Relaxed structures from a DFT study of interstitial Cl in amorphous In-Zn oxide (In:Zn = 1:5)

They can include metastable forms and reference structures, such as a clean host or a free molecule. Learned potentials proposed many of the starting structures, and made any amorphous part.

A periodic cell (ClIn12O78Zn60, charge -1), relaxed in r2SCAN:
151
Lattice="12.2385 0 0 0 12.2385 0 0 0 12.2385" pbc="T T T"
Zn 6.183 6.352 0.035
Zn 8.841 8.144 0.05
Zn 0.947 0.037 0.126
O 11.595 8.621 0.117
O 9.098 10.114 0.133
O 1.872 10.526 0.114
O 2.049 1.618 0.248
Zn 6.264 9.745 0.18
O 11.328 3.07 0.259
Zn 10.179 4.841 0.442
O 4.426 9.156 0.396
Zn 0.908 6.352 0.465
Zn 6.324 0.148 0.732
Zn 4.103 2.01 0.692
O 1.956 4.721 0.737
Zn 0.912 3.045 0.807
In 10.044 1.539 0.923
O 6.44 2.049 0.879
O 11.41 12.033 0.99
Zn 3.559 10.762 1.081
Zn 0.979 9.167 1.224
O 8.916 3.661 1.416
O 4.452 0.174 1.462
O 11.486 5.893 1.578
In 4.082 7.375 1.785
O 1.925 7.504 1.791
Zn 10.904 7.781 1.86
O 6.872 10.732 1.856
O 6.066 6.231 2.025
O 8.985 8.095 2.036
Zn 8.753 10.091 2.049
O 4.265 3.021 2.44
Zn 2.693 4.169 2.534
Zn 7.319 2.102 2.589
Zn 5.508 4.487 2.685
O 9.047 1.172 2.758
O 1.02 3.177 2.803
O 11.872 9.272 2.804
Zn 11.365 11.215 2.841
Zn 11.88 4.546 2.989
Zn 7.561 7.13 2.952
Cl 2.11 10.826 2.971
Zn 8.877 4.455 3.09
O 4.657 8.702 3.222
Zn 4.377 1.04 3.25
O 3.541 5.704 3.486
Zn 1.72 6.736 3.601
In 6.043 10.226 3.7
O 9.54 10.674 3.74
O 7.018 3.791 3.779
O 6.305 0.888 3.88
O 11.729 0.552 3.997
Zn 1.096 1.66 4.022
Zn 10.329 1.97 4.133
O 10.431 3.839 4.103
O 8.739 6.059 4.168
O 7.248 8.554 4.266
Zn 8.302 12.225 4.31
O 0.249 5.76 4.449
O 2.932 0.974 4.535
Zn 0.244 9.064 4.646
Zn 3.587 9.002 4.75
O 1.917 8.091 4.994
O 4.463 10.808 4.972
Zn 6.2 2.365 5.083
Zn 10.599 6.066 5.1
In 9.146 9.137 5.194
Zn 4.352 5.185 5.288
Zn 2.526 11.45 5.293
O 7.254 11.04 5.507
O 9.477 0.941 5.616
O 10.957 8.026 5.559
O 1.157 2.646 5.711
O 4.686 3.32 5.737
In 7.782 4.863 5.692
O 0.647 10.702 5.666
Zn 0.973 4.571 5.783
Zn 3.063 2.382 5.921
Zn 6.28 7.866 5.869
In 11.15 11.921 5.94
O 6.04 5.945 6.157
Zn 5.554 11.761 6.249
O 4.334 8.159 6.439
O 7.454 2.957 6.525
O 2.78 5.218 6.486
Zn 2.546 7.132 6.603
O 9.514 5.513 6.727
O 7.922 8.42 6.845
O 9.936 10.418 6.867
Zn 8.714 1.568 7.262
Zn 11.843 8.103 7.332
O 2.937 11.046 7.308
O 5.228 1.032 7.352
O 0.026 4.316 7.452
O 12.18 0.441 7.599
Zn 0.542 2.363 7.645
In 7.891 10.508 7.573
Zn 5.88 2.868 7.711
Zn 1.04 11.012 7.679
Zn 9.028 7.103 7.833
Zn 3.435 0.519 8.037
Zn 10.362 4.282 7.965
O 1.226 7.178 7.988
O 2.613 2.259 8.076
Zn 3.258 4.192 8.099
In 4.221 9.405 8.108
O 5.818 10.699 8.075
Zn 5.826 6.179 8.248
O 9.818 2.519 8.496
O 8.04 0.139 8.649
O 5.108 4.439 8.589
O 0.197 9.612 8.58
O 10.528 7.797 8.808
Zn 10.468 9.799 8.898
O 7.639 6.424 9.007
In 0.701 5.442 9.111
O 5.258 7.844 9.226
In 5.926 0.214 9.42
O 8.399 9.647 9.463
Zn 11.746 0.483 9.551
O 6.561 2.226 9.596
O 0.199 2.361 9.712
O 10.978 5.14 9.724
Zn 1.238 8.395 9.672
O 2.339 4.441 9.804
Zn 7.138 8.221 9.769
O 2.993 9.241 9.826
Zn 8.498 2.116 9.891
O 3.884 0.229 9.955
O 10.663 11.265 10.226
O 1.24 0.045 10.339
In 2.276 2.02 10.328
Zn 5.515 3.667 10.374
Zn 8.389 5.382 10.397
Zn 10.98 3.308 10.485
Zn 2.646 11.01 10.535
Zn 10.994 7.054 10.604
In 8.58 11.376 10.72
O 0.765 6.869 10.796
Zn 4.182 8.102 10.931
O 9.082 3.689 10.952
O 3.982 3.03 11.306
O 6.489 11.396 11.266
O 6.687 4.787 11.4
Zn 3.207 4.874 11.496
O 8.842 1.031 11.565
O 9.492 6.451 11.689
O 6.948 8.062 11.737
O 4.174 6.482 12.029
Zn 11.043 10.422 11.996
Zn 7.606 3.271 12.233

A periodic cell (ClIn12O78Zn60, charge -1), relaxed in HSE06:
151
Lattice="12.2385 0 0 0 12.2385 0 0 0 12.2385" pbc="T T T"
Zn 7.61 3.289 0.003
Zn 6.166 6.35 0.033
Zn 0.955 0.041 0.124
Zn 8.83 8.137 0.051
O 11.611 8.638 0.139
O 9.087 10.113 0.13
O 1.886 10.541 0.127
O 2.032 1.636 0.234
Zn 6.273 9.745 0.176
O 11.315 3.063 0.258
Zn 10.179 4.846 0.448
O 4.434 9.159 0.396
Zn 0.899 6.365 0.47
Zn 6.313 0.146 0.724
Zn 4.082 2.012 0.679
O 1.945 4.728 0.736
Zn 0.897 3.057 0.812
In 10.04 1.537 0.907
O 6.462 2.04 0.874
O 11.412 12.043 0.99
Zn 3.567 10.757 1.099
Zn 0.985 9.179 1.24
O 8.914 3.679 1.415
O 4.448 0.184 1.453
O 11.484 5.897 1.586
In 4.08 7.385 1.775
O 1.935 7.507 1.796
Zn 10.906 7.796 1.857
O 6.856 10.724 1.871
O 6.056 6.242 2.019
O 8.981 8.088 2.029
Zn 8.734 10.076 2.049
O 4.27 3.024 2.419
Zn 2.697 4.166 2.523
Zn 7.324 2.099 2.586
O 9.061 1.183 2.739
Zn 5.507 4.497 2.683
O 1.022 3.182 2.804
O 11.87 9.289 2.814
Zn 11.359 11.229 2.843
Zn 11.883 4.553 3.004
Zn 7.561 7.128 2.959
Cl 2.126 10.801 2.984
Zn 8.879 4.432 3.107
Zn 4.39 1.05 3.241
O 4.664 8.683 3.222
O 3.544 5.691 3.492
Zn 1.734 6.733 3.611
In 6.042 10.201 3.705
O 9.527 10.672 3.734
O 7.013 3.797 3.776
O 6.316 0.902 3.888
O 11.735 0.552 4.013
Zn 1.102 1.67 4.028
Zn 10.328 1.96 4.13
O 10.435 3.829 4.103
O 8.728 6.047 4.172
O 7.256 8.555 4.273
Zn 8.3 12.224 4.31
O 2.939 0.97 4.527
O 0.249 5.763 4.461
Zn 0.244 9.069 4.648
Zn 3.595 8.985 4.751
O 1.916 8.092 4.998
O 4.472 10.794 4.963
Zn 6.207 2.389 5.079
Zn 10.588 6.08 5.099
In 9.139 9.162 5.202
Zn 4.349 5.183 5.309
Zn 2.537 11.454 5.295
O 7.255 11.03 5.506
O 9.48 0.933 5.614
O 10.938 8.041 5.556
O 1.174 2.648 5.717
O 4.684 3.32 5.739
In 7.779 4.873 5.696
O 0.642 10.713 5.659
Zn 0.979 4.571 5.795
Zn 3.073 2.363 5.924
Zn 6.287 7.87 5.88
In 11.152 11.927 5.945
O 6.05 5.95 6.162
Zn 5.556 11.748 6.247
O 7.457 2.975 6.521
O 2.782 5.226 6.501
O 4.33 8.166 6.454
Zn 2.537 7.137 6.61
O 9.506 5.513 6.725
O 7.925 8.437 6.845
O 9.928 10.434 6.858
O 5.228 1.023 7.345
Zn 8.716 1.577 7.254
Zn 11.828 8.102 7.334
O 2.943 11.046 7.307
O 0.033 4.309 7.459
O 12.18 0.435 7.593
In 7.891 10.515 7.573
Zn 0.555 2.359 7.652
Zn 5.885 2.857 7.71
Zn 1.041 11 7.658
Zn 9.018 7.104 7.826
Zn 10.369 4.279 7.956
O 1.208 7.169 7.985
Zn 3.452 0.508 8.064
O 2.621 2.249 8.091
Zn 3.26 4.186 8.109
In 4.226 9.412 8.113
O 5.821 10.695 8.074
Zn 5.829 6.171 8.264
O 9.812 2.521 8.492
O 8.036 0.134 8.643
O 5.111 4.431 8.588
O 0.192 9.61 8.567
O 10.515 7.803 8.802
Zn 10.465 9.804 8.892
O 7.64 6.428 9.011
In 0.697 5.443 9.107
O 5.255 7.851 9.223
In 5.939 0.204 9.415
Zn 11.763 0.465 9.545
O 8.393 9.659 9.454
O 6.559 2.209 9.591
O 0.201 2.35 9.719
O 10.986 5.13 9.715
Zn 1.236 8.391 9.657
O 2.328 4.458 9.796
Zn 7.136 8.225 9.763
O 2.991 9.238 9.815
Zn 8.497 2.111 9.89
O 3.912 0.208 9.964
O 10.664 11.255 10.229
O 1.259 0.046 10.334
In 2.263 2.019 10.326
Zn 5.514 3.646 10.369
Zn 8.375 5.384 10.414
Zn 10.975 3.303 10.481
Zn 2.659 11.007 10.547
Zn 10.985 7.028 10.577
In 8.587 11.37 10.716
O 0.748 6.872 10.79
O 9.073 3.685 10.945
Zn 4.182 8.106 10.928
O 3.965 3.029 11.288
O 6.505 11.397 11.261
O 6.671 4.784 11.398
O 8.87 1.017 11.547
Zn 3.188 4.873 11.495
O 9.497 6.453 11.684
O 6.944 8.058 11.729
O 4.161 6.487 12.03
Zn 11.029 10.425 12.008

A periodic cell (In12O78Zn60), relaxed in r2SCAN:
150
Lattice="12.2385 0 0 0 12.2385 0 0 0 12.2385" pbc="T T T"
Zn 6.208 6.414 0.039
Zn 8.858 8.197 0.005
O 11.591 8.503 0.07
Zn 6.116 9.836 0.052
O 9.297 10.128 0.079
O 2.046 1.587 0.219
O 11.319 3.114 0.27
Zn 10.2 4.907 0.44
Zn 0.872 6.49 0.429
Zn 6.339 0.179 0.691
Zn 4.155 2.003 0.7
Zn 0.932 3.084 0.747
O 1.94 4.803 0.713
O 6.471 2.087 0.844
In 10.121 1.483 0.887
Zn 1.234 12.21 0.881
O 11.457 12.07 1.066
Zn 1.051 9.351 1.33
O 8.885 3.803 1.4
O 4.489 0.174 1.48
O 11.493 5.935 1.592
Zn 3.687 10.591 1.623
O 1.905 7.574 1.798
Zn 10.894 7.835 1.816
O 6.863 10.723 1.756
In 4.022 7.201 1.914
Zn 8.759 10.132 1.938
O 8.965 8.122 2.016
O 6.046 6.246 2.052
O 4.294 3.08 2.416
O 1.943 10.99 2.376
Zn 7.394 2.139 2.533
Zn 2.705 4.19 2.491
O 9.087 1.21 2.715
O 1.01 3.243 2.742
Zn 5.612 4.445 2.654
O 4.426 9.028 2.829
O 11.843 9.319 2.783
Zn 11.277 11.234 2.841
Zn 7.58 7.147 2.941
Zn 11.87 4.593 2.975
Zn 8.883 4.544 3.091
Zn 4.457 1.095 3.22
O 3.504 5.743 3.503
Zn 1.629 6.748 3.577
In 6.066 10.304 3.646
O 9.435 10.68 3.712
O 6.379 0.917 3.822
O 7.07 3.792 3.809
O 11.696 0.611 3.976
Zn 1.022 1.77 3.973
Zn 10.277 2.02 4.118
O 10.425 3.897 4.119
O 8.717 6.11 4.24
O 7.106 8.557 4.222
O 2.862 1.009 4.288
Zn 2.208 11.426 4.281
Zn 8.246 12.235 4.336
O 0.266 5.737 4.503
Zn 0.201 9.003 4.596
Zn 3.59 9.097 4.672
O 4.327 10.917 4.699
O 1.945 8.138 4.915
Zn 6.292 2.343 5.084
Zn 10.598 5.992 5.133
In 9.118 9.094 5.121
Zn 4.38 5.119 5.296
O 0.678 10.749 5.369
O 10.934 7.988 5.506
O 7.098 11.058 5.512
O 9.449 0.957 5.597
O 1.237 2.634 5.697
O 4.713 3.236 5.71
In 7.805 4.847 5.744
Zn 3.114 2.248 5.822
Zn 1.011 4.55 5.825
Zn 6.284 7.833 5.879
In 11.142 11.929 5.869
O 6.04 5.907 6.169
O 4.35 8.204 6.311
Zn 5.273 11.632 6.258
O 2.819 5.216 6.479
Zn 2.564 7.138 6.511
O 7.466 2.934 6.59
O 9.56 5.412 6.801
O 7.961 8.38 6.784
O 9.906 10.433 6.771
Zn 8.691 1.509 7.28
Zn 11.833 8.035 7.263
Zn 1.171 10.908 7.329
O 3.065 10.96 7.28
O 5.137 0.955 7.391
O 0.031 0.375 7.504
O 0.096 4.198 7.513
In 7.849 10.501 7.519
Zn 0.656 2.28 7.626
Zn 5.819 2.793 7.7
Zn 9.064 7.081 7.844
O 1.231 7.144 7.893
Zn 10.429 4.146 8.023
Zn 3.311 0.427 8.062
O 2.642 2.231 8.115
Zn 3.25 4.176 8.086
In 4.191 9.33 8.101
O 5.791 10.645 8.089
Zn 5.842 6.125 8.262
O 0.21 9.632 8.331
O 8.022 0.122 8.613
O 9.999 2.253 8.554
O 5.101 4.393 8.585
O 10.578 7.783 8.807
Zn 10.498 9.807 8.771
O 7.649 6.434 8.997
In 0.715 5.476 9.107
Zn 11.326 0.64 9.238
O 5.238 7.788 9.21
In 5.853 0.174 9.39
O 8.403 9.627 9.4
O 6.514 2.173 9.596
Zn 1.188 8.47 9.555
O 0.298 2.064 9.843
O 2.337 4.413 9.821
O 11.032 5.042 9.759
Zn 7.118 8.222 9.758
O 2.942 9.217 9.776
Zn 8.46 2.034 9.895
O 3.625 0.213 10.044
O 10.728 11.272 10.092
In 2.375 2.117 10.36
Zn 5.557 3.675 10.38
Zn 8.432 5.373 10.367
Zn 11.071 3.241 10.529
O 0.831 6.913 10.714
Zn 11.047 7.177 10.682
In 8.649 11.318 10.699
O 9.063 3.632 10.85
Zn 4.091 8.098 10.897
Zn 2.936 10.836 10.968
O 6.533 11.47 11.193
O 4.021 3.103 11.37
O 6.693 4.848 11.391
O 8.917 0.98 11.535
Zn 3.21 4.951 11.499
O 9.483 6.472 11.645
O 6.912 8.154 11.753
Zn 11.378 10.456 11.855
O 1.264 10.604 11.958
O 4.181 6.586 12.092
Zn 7.644 3.325 12.207
O 4.186 9.698 12.183
